Relaxed structures from a DFT study of an N vacancy near the interface of Al2O3 on GaN(0001)

They can include metastable forms and reference structures, such as a clean host or a free molecule. Learned potentials proposed many of the starting structures, and made any amorphous part.

A periodic cell (Al52Ga75H4N74O79, charge +3), relaxed in r2SCAN:
284
Lattice="11.4785 0 0 -0.4415 11.47 0 -0.3313 -0.3754 23.6772" pbc="T T T"
N 7.861 5.499 0.041
N 0.795 10.089 0.047
N 8.74 2.461 0.114
N 2.525 4.008 0.083
N 10.955 4.787 0.143
N 6.54 0.175 0.231
N 0.336 1.692 0.191
N 4.748 6.267 0.177
N 6.963 8.556 0.153
N 3.905 9.364 0.196
N 1.684 7.064 0.265
N 10.046 7.836 0.297
N 9.157 10.895 0.286
Ga 5.162 1.486 0.663
Ga 2.158 2.196 0.692
Ga 7.356 3.741 0.67
Ga 4.315 4.468 0.742
Ga 2.546 10.632 0.736
Ga 8.3 0.736 0.845
Ga 10.473 3.007 0.767
Ga 1.227 5.245 0.803
Ga 9.572 6.008 0.798
Ga 6.559 6.754 0.766
Ga 3.482 7.575 0.819
Ga 0.342 8.36 0.833
Ga 5.673 9.833 0.817
Ga 10.965 11.343 0.791
Ga 8.683 9.091 0.876
N 5.188 1.449 2.662
N 2.111 2.207 2.671
N 10.501 2.977 2.725
N 7.398 3.738 2.679
N 4.311 4.494 2.713
N 6.536 6.795 2.734
N 2.542 10.632 2.708
N 10.951 11.385 2.74
N 8.289 0.7 2.779
N 1.228 5.271 2.762
N 9.609 6.023 2.754
N 3.438 7.568 2.772
N 0.354 8.336 2.784
N 8.721 9.101 2.806
N 5.653 9.864 2.761
Ga 3.437 0.946 3.324
Ga 0.353 1.706 3.345
Ga 5.646 3.219 3.318
Ga 2.556 3.975 3.334
Ga 4.774 6.273 3.333
Ga 3.876 9.375 3.344
Ga 6.51 0.194 3.352
Ga 8.724 2.491 3.358
Ga 10.931 4.755 3.364
Ga 7.84 5.505 3.353
Ga 1.673 7.052 3.383
Ga 10.046 7.811 3.366
Ga 6.958 8.577 3.394
Ga 0.796 10.131 3.377
Ga 9.177 10.892 3.386
N 6.519 0.194 5.314
N 3.429 0.945 5.298
N 0.346 1.706 5.318
N 8.736 2.478 5.328
N 5.648 3.233 5.293
N 2.552 3.98 5.313
N 10.926 4.756 5.338
N 7.854 5.526 5.321
N 4.777 6.29 5.304
N 10.045 7.818 5.331
N 3.876 9.379 5.313
N 0.784 10.132 5.336
N 9.182 10.888 5.35
N 1.666 7.052 5.393
N 6.966 8.597 5.353
Ga 8.285 0.691 5.946
Ga 5.191 1.458 5.93
Ga 2.106 2.197 5.949
Ga 7.407 3.747 5.941
Ga 4.327 4.503 5.902
Ga 1.213 5.22 5.9
Ga 6.544 6.806 5.94
Ga 3.484 7.589 5.867
Ga 0.304 8.366 5.909
Ga 5.646 9.889 5.941
Ga 2.548 10.644 5.945
Ga 11.382 -0.067 5.974
Ga 10.498 2.966 5.957
Ga 9.607 6.043 5.96
Ga 8.739 9.104 5.97
N -0.079 -0.086 7.948
N 8.288 0.681 7.914
N 5.176 1.466 7.89
N 2.097 2.21 7.93
N 10.512 2.969 7.935
N 7.415 3.759 7.907
N 4.319 4.526 7.865
N 9.615 6.059 7.935
N 6.545 6.829 7.905
N 3.458 7.591 7.881
N 0.329 8.338 7.919
N 8.769 9.096 7.941
N 5.636 9.898 7.906
N 2.535 10.638 7.909
N 1.209 5.244 7.956
Ga 1.675 7.058 8.065
Ga 6.509 0.223 8.544
Ga 8.729 2.462 8.522
Ga 5.64 3.243 8.494
Ga 2.59 3.98 8.497
Ga 10.878 4.76 8.547
Ga 7.85 5.542 8.549
Ga 4.783 6.3 8.459
Ga 6.976 8.634 8.508
Ga 3.872 9.392 8.498
Ga 3.431 0.942 8.552
Ga 0.342 1.687 8.586
Ga 10.071 7.816 8.627
Ga 0.798 10.1 8.576
Ga 9.181 10.891 8.56
N 5.622 3.275 10.431
N 4.784 6.323 10.403
N 6.473 0.291 10.511
N 3.412 0.927 10.519
N 8.717 2.465 10.467
N 2.623 3.99 10.478
N 10.826 4.761 10.547
N 7.843 5.55 10.527
N 6.953 8.686 10.459
N 3.848 9.415 10.454
N 0.815 10.051 10.535
N 9.192 10.9 10.522
N 0.335 1.676 10.607
N 10.095 7.814 10.607
Ga 7.386 3.736 11.052
Ga 4.392 4.564 11.097
Ga 1.109 4.837 11.08
Ga 6.573 6.867 11.082
Ga 8.702 9.146 11.133
Ga 5.66 9.997 11.103
Ga -0.1 -0.131 11.219
Ga 8.264 0.697 11.185
Ga 5.133 1.553 11.188
Ga 2.136 2.161 11.192
Ga 10.415 2.903 11.169
Ga 3.884 7.736 11.191
Ga 2.532 10.634 11.2
Ga 9.539 6.075 11.337
Ga 0.002 8.705 11.649
H 8.313 0.603 12.715
O 6.534 7.387 12.842
O 7.293 3.342 12.859
O 4.799 4.804 12.91
O 1.123 5.009 12.859
O 3.819 7.509 12.95
O 9.042 8.902 12.949
O 5.257 9.998 12.892
O -0.244 10.402 12.942
O 4.681 1.996 12.959
O 1.832 2.455 12.991
O 10.38 2.999 13.081
O 2.509 10.776 13.065
O 9.02 6.112 13.167
O 0.228 7.762 13.232
Al 8.087 7.626 13.712
Al 5.605 3.319 13.768
Al 0.505 3.531 13.846
Al 8.691 2.9 13.908
Al 5.287 8.416 13.893
Al 4.047 6.033 13.964
Al 0.861 6.323 14.021
Al 4.086 10.925 14.009
Al 10.489 9.112 14.245
Al 1.118 11.036 14.299
Al 2.929 2.34 14.426
O 8.642 1.315 14.739
O 2.457 6.144 14.784
O -0.26 5.156 14.856
O 6.945 8.622 14.873
O 5.544 0.498 15.002
O 0.38 0.727 15.002
O 4.134 3.611 14.981
Al 9.35 5.721 14.964
O 4.234 9.442 15.017
O 3.09 0.654 15.135
O 5.08 6.872 15.08
O 9.647 7.622 15.131
O 6.672 2.976 15.214
O 8.968 4.012 15.19
O 0.652 9.56 15.246
O 9.403 10.245 15.234
O 1.437 3.043 15.319
Al 10.131 0.503 15.354
Al 7.031 1.171 15.608
O 7.526 5.953 15.631
Al 7.928 9.64 15.984
Al 6.494 7.309 16.175
Al 7.454 4.222 16.3
Al 4.527 0.841 16.528
Al 2.447 6.504 16.525
Al 0.674 1.978 16.616
O 7.236 11.1 16.575
Al 4.327 3.958 16.727
Al -0.137 5.111 16.683
Al 4.072 9.176 16.718
O 10.381 1.485 16.779
O 0.729 6.616 16.785
O 2.61 8.217 16.843
O 9.73 5.822 16.941
Al 0.947 8.989 16.909
Al 9.586 7.599 17.105
O 7.938 8.255 17.097
O 6.161 1.461 17.216
O 3.81 2.355 17.265
O 5.913 4.535 17.354
O 3.198 5.196 17.415
O 5.322 8.053 17.373
O 0.089 3.58 17.482
O 10.721 8.911 17.45
O 3.991 10.773 17.488
O 8.516 3.815 17.764
Al 9.578 2.451 18
Al 7.145 0.383 18.104
O 1.532 1.334 18.05
O 1.532 9.813 18.462
O 8.527 1.185 18.726
Al 9.055 5.337 18.717
Al 3.33 2.315 18.977
O 9.671 7.184 18.997
Al 5.066 7.678 19.096
Al 10.283 9.348 19.137
Al 1.549 -0.04 19.183
Al 5.887 4.638 19.2
O 5.914 10.811 19.276
O -0.621 11.044 19.314
Al 0.328 3.481 19.385
O 2.149 3.652 19.36
O 10.73 4.965 19.398
Al 2.922 5.312 19.39
O 4.639 6.006 19.412
O 1.657 6.634 19.421
O 3.74 8.82 19.428
O 8.684 10.131 19.36
Al 4.104 10.659 19.399
O 10.588 2.207 19.464
O 3.391 0.6 19.603
Al 9.876 0.522 19.69
O 4.817 3.262 19.658
O 7.529 5.195 19.704
Al 1.935 8.438 19.66
Al -0.211 6.663 19.828
O 6.503 8.1 19.945
Al 7.118 9.693 19.881
O 0.097 8.488 20.079
O 1.587 -0.296 21.134
O 6.734 2.084 21.339
O 0.531 3.634 21.308
O 3.035 5.143 21.303
O 3.975 10.62 21.337
O 9.33 0.643 21.413
O 5.798 4.77 21.53
O 2.031 8.632 21.478
O 3.41 2.288 21.554
Al 5.243 2.936 21.559
O 8.967 3.859 21.58
O 10.767 6.303 21.556
O 7.245 9.762 21.648
Al 3.159 0.458 21.681
Al 7.598 5.13 21.652
O 8.018 6.918 21.729
O 4.826 7.64 21.739
O 10.029 9.267 21.744
Al 0.476 9.591 21.777
Al 8.345 2.138 21.902
Al 2.233 3.642 21.865
Al 10.607 4.512 21.943
Al 6.632 8.071 21.891
Al 4.473 5.895 21.989
Al 3.658 8.998 22.016
Al 9.625 7.527 22.145
Al 8.768 10.486 22.143
H -0.02 1.296 22.846
H 6.248 -0.23 22.886
H 1.352 6.716 22.921
N 3.092 0.514 23.654
N 5.264 2.867 23.651

A periodic cell (Al52Ga75H4N74O79, charge +3), relaxed in r2SCAN:
284
Lattice="11.4785 0 0 -0.4415 11.47 0 -0.3313 -0.3754 23.6772" pbc="T T T"
N 7.878 5.522 0.043
N 8.758 2.479 0.122
N 2.544 4.04 0.074
N 0.814 10.117 0.076
N 6.553 0.199 0.244
N 0.35 1.719 0.209
N 10.967 4.81 0.152
N 4.762 6.289 0.186
N 6.98 8.579 0.161
N 3.916 9.38 0.212
N 1.691 7.091 0.274
N 10.059 7.861 0.309
N 9.176 10.927 0.297
Ga 5.179 1.517 0.684
Ga 2.171 2.232 0.704
Ga 7.371 3.768 0.683
Ga 10.486 3.035 0.792
Ga 4.327 4.493 0.756
Ga 1.24 5.272 0.811
Ga 9.584 6.034 0.816
Ga 6.571 6.776 0.782
Ga 3.489 7.594 0.839
Ga 5.682 9.855 0.832
Ga 2.566 10.659 0.762
Ga 10.983 11.373 0.821
Ga 8.31 0.758 0.863
Ga 0.352 8.386 0.86
Ga 8.697 9.118 0.894
N 5.183 1.488 2.676
N 2.105 2.25 2.683
N 10.496 3.016 2.745
N 7.391 3.773 2.688
N 4.303 4.53 2.722
N 6.528 6.827 2.746
N 2.538 10.668 2.728
N 8.285 0.733 2.793
N 1.222 5.308 2.758
N 9.604 6.059 2.768
N 3.433 7.602 2.778
N 0.346 8.374 2.796
N 8.717 9.135 2.821
N 5.648 9.895 2.772
N 10.948 11.422 2.766
Ga 3.426 0.987 3.339
Ga 5.634 3.262 3.337
Ga 6.501 0.227 3.364
Ga 0.348 1.746 3.37
Ga 8.716 2.529 3.373
Ga 2.543 4.024 3.358
Ga 10.933 4.799 3.388
Ga 7.835 5.542 3.373
Ga 4.76 6.311 3.361
Ga 1.666 7.087 3.399
Ga 10.045 7.845 3.397
Ga 6.95 8.609 3.409
Ga 3.868 9.402 3.368
Ga 0.789 10.16 3.406
Ga 9.171 10.925 3.407
N 6.493 0.233 5.322
N 3.397 1 5.31
N 0.322 1.753 5.349
N 8.71 2.525 5.339
N 5.615 3.284 5.309
N 2.515 4.048 5.328
N 7.829 5.571 5.339
N 4.739 6.337 5.326
N 3.849 9.416 5.329
N 10.914 4.814 5.354
N 1.639 7.101 5.362
N 10.029 7.857 5.359
N 6.94 8.635 5.364
N 0.756 10.165 5.364
N 9.155 10.926 5.372
Ga 8.256 0.738 5.949
Ga 5.165 1.503 5.931
Ga 4.284 4.553 5.933
Ga 3.42 7.626 5.922
Ga 2.524 10.69 5.948
Ga 11.356 -0.028 5.986
Ga 2.087 2.274 5.964
Ga 10.471 3.034 5.963
Ga 7.375 3.794 5.954
Ga 1.194 5.315 5.973
Ga 9.584 6.08 5.988
Ga 6.505 6.846 5.957
Ga 0.305 8.379 5.963
Ga 8.711 9.133 5.981
Ga 5.616 9.925 5.954
N 8.242 0.735 7.917
N 5.137 1.512 7.885
N 10.461 3.052 7.939
N 7.362 3.802 7.918
N 4.254 4.574 7.902
N 6.49 6.868 7.92
N 3.4 7.649 7.888
N 0.289 8.383 7.943
N 5.602 9.944 7.92
N 2.496 10.703 7.912
N 11.342 -0.028 7.99
N 2.068 2.31 7.953
N 1.163 5.347 7.978
N 9.568 6.092 7.969
N 8.708 9.125 7.958
Ga 1.646 7.146 8.444
Ga 6.463 0.272 8.546
Ga 3.388 1.011 8.538
Ga 0.303 1.787 8.527
Ga 8.687 2.518 8.526
Ga 5.582 3.288 8.495
Ga 4.716 6.361 8.479
Ga 6.915 8.661 8.537
Ga 3.831 9.437 8.505
Ga 9.094 10.918 8.536
Ga 2.506 4.101 8.575
Ga 10.868 4.826 8.606
Ga 7.793 5.585 8.564
Ga 10.027 7.856 8.629
Ga 0.766 10.139 8.55
N 5.55 3.297 10.433
N 4.675 6.383 10.421
O 1.694 7.212 10.426
N 6.424 0.327 10.508
N 3.337 1.027 10.499
N 0.287 1.763 10.543
N 8.687 2.513 10.468
N 7.741 5.591 10.545
N 6.879 8.698 10.504
N 3.785 9.462 10.456
N 9.095 10.897 10.546
N 2.465 4.191 10.62
N 10.848 4.831 10.635
N 10.034 7.826 10.624
N 0.743 10.097 10.56
Ga 11.32 -0.062 10.82
Ga 7.321 3.764 11.041
Ga 2.066 2.333 11.092
Ga 10.402 3.006 11.14
Ga 4.323 4.609 11.068
Ga 6.409 6.898 11.067
Ga 3.49 7.708 11.101
Ga 5.554 10.02 11.069
Ga 2.488 10.716 11.138
Ga 8.2 0.753 11.193
Ga 5.072 1.573 11.17
Ga 1.099 5.48 11.163
Ga 8.648 9.105 11.152
Ga 9.472 6.072 11.298
Ga 0.225 8.377 11.446
O 0.653 6.663 12.628
H 8.246 0.637 12.727
O 7.259 3.262 12.831
O 1.882 2.436 12.935
O 4.88 4.734 12.877
O 6.222 7.211 12.921
O 3.771 7.611 12.934
O 5.185 10.141 12.873
O 4.645 1.913 12.996
O 8.635 8.697 12.995
O 2.413 10.798 13.021
O 10.312 2.763 13.055
O 8.929 6.025 13.124
O -0.088 9.358 13.123
Al 0.378 2.275 13.848
Al 5.615 3.253 13.761
Al 4.217 6.085 13.785
Al 7.756 7.273 13.78
Al 5.154 8.603 13.776
Al 8.637 2.812 13.888
Al 0.928 10.626 14.001
O 0.058 0.501 14.066
Al 9.994 8.932 14.099
Al 3.995 11.056 14.06
Al 3.062 2.251 14.336
Al 0.96 6.158 14.289
O 2.634 5.76 14.484
O -0.247 4.95 14.694
O 8.683 1.278 14.837
Al 9.516 5.624 14.805
O 6.739 8.538 14.9
O 5.667 0.417 15.028
O 4.204 3.482 15.002
O 4.15 9.47 15
O 3.315 0.685 15.149
O 8.944 3.998 15.112
O 9.83 7.479 15.085
O 6.728 2.929 15.19
O 9.309 10.137 15.219
Al 10.155 0.382 15.254
O 1.41 2.554 15.289
O 7.471 6.01 15.401
O 4.769 6.679 15.378
O 0.93 9.981 15.557
Al 7.072 1.139 15.651
Al 7.79 9.551 15.984
O 1.009 6.496 16.143
Al 7.498 4.215 16.223
Al 2.884 6.479 16.198
Al 6.372 7.23 16.196
Al 4.583 0.855 16.532
Al 0.014 5.066 16.493
O 10.683 1.405 16.615
O 7.22 11.022 16.618
Al 4.383 3.921 16.716
Al 4.084 9.217 16.719
Al 0.883 2.078 16.888
O 9.897 5.762 16.871
O 2.681 8.148 16.872
O 8 8.127 16.997
Al 1.115 9.096 16.979
Al 9.677 7.532 17.05
O 6.221 1.478 17.243
O 3.847 2.349 17.333
O 5.996 4.562 17.307
O 3.234 5.163 17.352
O 5.372 8.135 17.403
O 10.882 8.779 17.444
O 0.259 3.65 17.478
O 4.05 10.788 17.531
O 8.619 3.767 17.667
Al 9.683 2.379 17.845
Al 7.172 0.361 18.12
O 1.643 1.397 18.29
O 8.658 1.113 18.564
O 1.629 9.824 18.561
Al 9.131 5.27 18.686
O 9.703 7.111 18.934
Al 3.387 2.316 19.061
Al 5.1 7.696 19.114
Al 10.362 9.335 19.088
Al 5.935 4.649 19.183
Al 1.63 -0.057 19.308
O 10.658 2.195 19.34
Al 2.948 5.342 19.31
O 4.676 6.011 19.344
O 1.636 6.629 19.344
O 8.753 10.084 19.316
O 5.981 10.814 19.328
O -0.554 11.034 19.273
Al 0.379 3.497 19.441
O 2.2 3.689 19.393
O 10.757 4.928 19.442
Al 4.165 10.646 19.449
O 3.777 8.81 19.486
Al 9.941 0.514 19.654
O 3.484 0.586 19.685
O 4.887 3.274 19.663
O 7.593 5.151 19.665
Al 1.964 8.408 19.698
Al -0.211 6.649 19.834
O 6.549 8.094 19.949
Al 7.194 9.674 19.886
O 0.107 8.469 20.089
O 1.622 -0.292 21.181
O 6.769 2.09 21.334
O 0.551 3.616 21.327
O 3.062 5.194 21.28
O 9.364 0.656 21.365
O 4.022 10.607 21.39
O 3.442 2.318 21.536
O 5.834 4.804 21.517
O 2.044 8.616 21.503
Al 5.288 2.962 21.566
O 8.996 3.859 21.584
O 10.785 6.311 21.563
O 7.314 9.758 21.645
Al 3.219 0.47 21.715
Al 7.635 5.141 21.653
O 8.053 6.926 21.721
O 4.861 7.644 21.741
O 10.074 9.287 21.772
Al 0.499 9.593 21.825
Al 8.373 2.148 21.917
Al 2.272 3.683 21.855
Al 6.665 8.079 21.908
Al 10.628 4.521 21.959
Al 4.497 5.908 22.007
Al 3.68 8.988 22.04
Al 9.652 7.544 22.162
Al 8.814 10.51 22.158
H 6.253 -0.205 22.9
H -0.006 1.325 22.864
H 1.362 6.75 22.931
N 5.283 2.895 23.649
N 3.112 0.546 23.67

A periodic cell (Al52Ga75H4N74O79, charge +2, net moment 1 μB), relaxed in r2SCAN:
284
Lattice="11.4785 0 0 -0.4415 11.47 0 -0.3313 -0.3754 23.6772" pbc="T T T"
N 7.854 5.504 0.037
N 8.739 2.463 0.117
N 2.529 4.019 0.065
N 10.948 4.796 0.135
N 0.798 10.095 0.054
N 6.538 0.177 0.237
N 0.335 1.697 0.191
N 4.747 6.272 0.177
N 6.958 8.565 0.152
N 3.898 9.362 0.195
N 1.678 7.07 0.263
N 10.035 7.847 0.312
N 9.154 10.911 0.283
Ga 5.161 1.49 0.675
Ga 2.157 2.207 0.691
Ga 7.355 3.748 0.682
Ga 4.313 4.473 0.748
Ga 10.473 3.016 0.775
Ga 1.224 5.249 0.801
Ga 9.566 6.015 0.809
Ga 6.555 6.76 0.779
Ga 3.475 7.575 0.829
Ga 0.336 8.364 0.846
Ga 5.663 9.835 0.83
Ga 2.547 10.634 0.753
Ga 10.965 11.348 0.806
Ga 8.295 0.74 0.861
Ga 8.676 9.105 0.892
N 5.183 1.453 2.666
N 2.106 2.208 2.665
N 10.494 2.978 2.725
N 7.392 3.742 2.682
N 4.308 4.498 2.709
N 1.221 5.267 2.747
N 6.528 6.799 2.74
N 2.538 10.631 2.715
N 10.947 11.384 2.748
N 8.282 0.702 2.788
N 9.599 6.027 2.757
N 3.433 7.569 2.765
N 0.345 8.339 2.78
N 8.713 9.105 2.815
N 5.645 9.863 2.767
Ga 3.428 0.947 3.336
Ga 5.638 3.225 3.333
Ga 2.551 3.979 3.342
Ga 6.502 0.193 3.369
Ga 0.348 1.708 3.356
Ga 8.719 2.494 3.375
Ga 10.924 4.758 3.373
Ga 7.833 5.511 3.374
Ga 4.762 6.279 3.356
Ga 1.666 7.051 3.385
Ga 10.044 7.813 3.389
Ga 6.95 8.579 3.416
Ga 3.868 9.366 3.37
Ga 0.791 10.123 3.4
Ga 9.172 10.893 3.407
N 6.509 0.189 5.324
N 3.418 0.945 5.301
N 0.336 1.702 5.323
N 8.726 2.479 5.337
N 5.639 3.238 5.3
N 2.546 3.979 5.304
N 10.91 4.755 5.331
N 7.839 5.531 5.336
N 4.756 6.297 5.316
N 1.654 7.042 5.34
N 10.044 7.814 5.345
N 3.865 9.362 5.326
N 0.777 10.114 5.349
N 6.959 8.596 5.367
N 9.172 10.884 5.36
Ga 5.181 1.46 5.937
Ga 4.312 4.511 5.922
Ga 1.206 5.239 5.908
Ga 3.428 7.572 5.926
Ga 11.378 -0.078 5.986
Ga 8.278 0.69 5.963
Ga 2.096 2.205 5.958
Ga 10.493 2.971 5.972
Ga 7.398 3.751 5.961
Ga 9.6 6.04 5.983
Ga 6.519 6.807 5.969
Ga 0.325 8.326 5.957
Ga 8.736 9.095 5.994
Ga 5.63 9.88 5.966
Ga 2.543 10.636 5.957
N 8.281 0.683 7.924
N 5.169 1.474 7.889
N 2.085 2.203 7.936
N 7.402 3.762 7.923
N 4.306 4.534 7.883
N 1.179 5.188 7.874
N 6.517 6.831 7.929
N 3.406 7.578 7.893
N 0.331 8.304 7.922
N 5.625 9.896 7.927
N 2.535 10.635 7.911
N -0.09 -0.099 7.951
N 10.497 2.96 7.951
N 9.6 6.047 7.961
N 8.758 9.086 7.96
Ga 1.642 6.999 8.426
Ga 6.5 0.23 8.549
Ga 3.423 0.94 8.545
Ga 8.718 2.465 8.544
Ga 5.624 3.25 8.505
Ga 2.57 3.981 8.499
Ga 4.743 6.326 8.511
Ga 6.966 8.632 8.543
Ga 3.853 9.364 8.526
Ga 0.327 1.67 8.599
Ga 10.875 4.748 8.568
Ga 7.827 5.552 8.577
Ga 0.793 10.071 8.565
Ga 9.171 10.884 8.577
Ga 10.078 7.813 8.651
N 5.606 3.289 10.447
N 6.475 0.325 10.508
N 3.385 0.985 10.508
N 8.743 2.506 10.485
N 2.561 4.087 10.514
N 4.727 6.382 10.457
N 6.956 8.698 10.495
N 3.85 9.41 10.477
N 0.822 10.024 10.506
N 9.177 10.9 10.537
N 0.319 1.65 10.615
N 10.92 4.813 10.641
N 7.805 5.577 10.553
N 10.109 7.814 10.638
Ga 1.248 5.483 10.665
Ga 2.087 2.28 11.098
Ga 7.379 3.754 11.052
Ga 4.366 4.599 11.067
Ga 6.491 6.902 11.106
Ga 5.62 10.009 11.052
Ga 2.527 10.66 11.121
Ga 8.275 0.724 11.189
Ga 5.108 1.564 11.174
Ga 10.477 2.969 11.155
Ga 3.544 7.691 11.224
Ga 8.733 9.133 11.156
Ga -0.526 11.252 11.193
Ga 9.534 6.073 11.323
O 1.736 7.134 11.432
Ga 0.266 8.443 11.558
H 8.311 0.663 12.728
O 1.876 2.468 12.948
O 7.268 3.313 12.859
O 4.85 4.807 12.908
O 6.516 7.377 12.908
O 5.314 10.213 12.875
O -0.226 10.291 12.88
O 4.63 1.995 12.991
O 4.032 7.66 13.006
O 8.917 8.937 13
O 2.51 10.767 13.002
O 10.333 2.861 13.09
O 8.982 6.099 13.159
O 0.079 7.8 13.378
Al 8.073 7.582 13.75
Al 5.366 8.654 13.75
Al 5.611 3.325 13.769
Al 0.398 2.485 13.93
Al 8.654 2.882 13.911
Al 4.146 6.117 13.855
Al 4.036 11.023 14.009
Al 10.418 9.111 14.135
Al 1.068 10.968 14.118
Al 3.058 2.295 14.319
O 0.167 0.781 14.395
Al 0.812 6.601 14.406
O 2.481 6.049 14.47
O -0.25 5.22 14.738
O 8.64 1.339 14.852
Al 9.427 5.699 14.894
O 6.843 8.566 14.928
O 5.501 0.573 15.04
O 4.168 3.536 15.001
O 4.306 9.506 14.993
O 3.071 0.613 15.073
O 9.541 7.625 15.135
O 6.69 2.984 15.217
O 8.96 4.029 15.166
Al 10.146 0.508 15.315
O 1.468 2.814 15.336
O 0.649 9.68 15.27
O 9.402 10.253 15.274
O 4.764 6.598 15.454
Al 7.008 1.188 15.634
O 7.486 5.96 15.682
Al 7.9 9.608 15.976
Al 2.909 6.567 16.204
Al 6.403 7.268 16.221
Al 7.457 4.234 16.293
O 0.929 6.779 16.282
Al 0.027 5.227 16.533
O 7.146 11.048 16.543
Al 4.53 0.891 16.569
O 10.636 1.577 16.67
Al 4.329 3.968 16.719
Al 4.135 9.266 16.699
O 2.719 8.247 16.778
Al 1.012 8.92 16.833
Al 0.857 2.234 16.885
O 9.888 5.833 16.928
Al 9.545 7.582 17.086
O 7.923 8.268 17.132
O 6.18 1.487 17.257
O 3.791 2.375 17.316
O 3.148 5.207 17.338
O 5.921 4.498 17.381
O 5.343 8.138 17.411
O 10.786 8.801 17.431
O 0.297 3.81 17.523
O 4.018 10.822 17.521
O 8.579 3.816 17.724
Al 9.606 2.422 17.892
Al 7.146 0.345 18.083
O 1.603 1.438 18.252
O 1.539 9.799 18.43
O 8.618 1.111 18.562
Al 9.084 5.315 18.721
O 9.639 7.145 18.99
Al 3.342 2.324 19.06
Al 5.057 7.696 19.111
Al 10.342 9.381 19.064
Al 1.604 -0.063 19.22
Al 5.884 4.635 19.215
O -0.584 11.079 19.229
Al 2.889 5.368 19.313
O 1.581 6.657 19.325
O 8.738 10.119 19.346
O 5.962 10.792 19.294
O 10.611 2.242 19.358
Al 0.339 3.543 19.447
O 2.174 3.704 19.413
O 4.618 6.013 19.352
Al 4.149 10.654 19.442
O 10.692 4.955 19.514
O 3.732 8.831 19.453
O 3.44 0.576 19.642
Al 1.917 8.448 19.644
Al 9.912 0.537 19.653
O 4.844 3.247 19.688
O 7.54 5.168 19.694
Al -0.261 6.687 19.851
Al 7.176 9.652 19.859
O 6.509 8.082 19.95
O 0.075 8.512 20.078
O 1.595 -0.315 21.128
O 6.749 2.083 21.33
O 0.524 3.624 21.328
O 3.013 5.206 21.286
O 9.345 0.663 21.367
O 3.996 10.608 21.368
O 3.397 2.294 21.528
O 5.792 4.79 21.512
O 2.02 8.614 21.466
Al 5.258 2.939 21.568
O 8.963 3.862 21.586
O 10.778 6.344 21.587
O 7.28 9.754 21.627
Al 3.172 0.453 21.696
Al 7.598 5.137 21.655
O 8.023 6.923 21.728
O 4.827 7.64 21.728
Al 2.243 3.676 21.845
O 10.042 9.285 21.774
Al 0.471 9.58 21.798
Al 8.351 2.148 21.916
Al 10.598 4.538 21.936
Al 6.634 8.076 21.899
Al 4.462 5.904 21.999
Al 3.647 8.984 22.022
Al 8.781 10.507 22.142
Al 9.616 7.55 22.17
H -0.022 1.303 22.847
H 6.242 -0.23 22.893
H 1.347 6.724 22.92
N 5.264 2.87 23.64
N 3.092 0.519 23.653
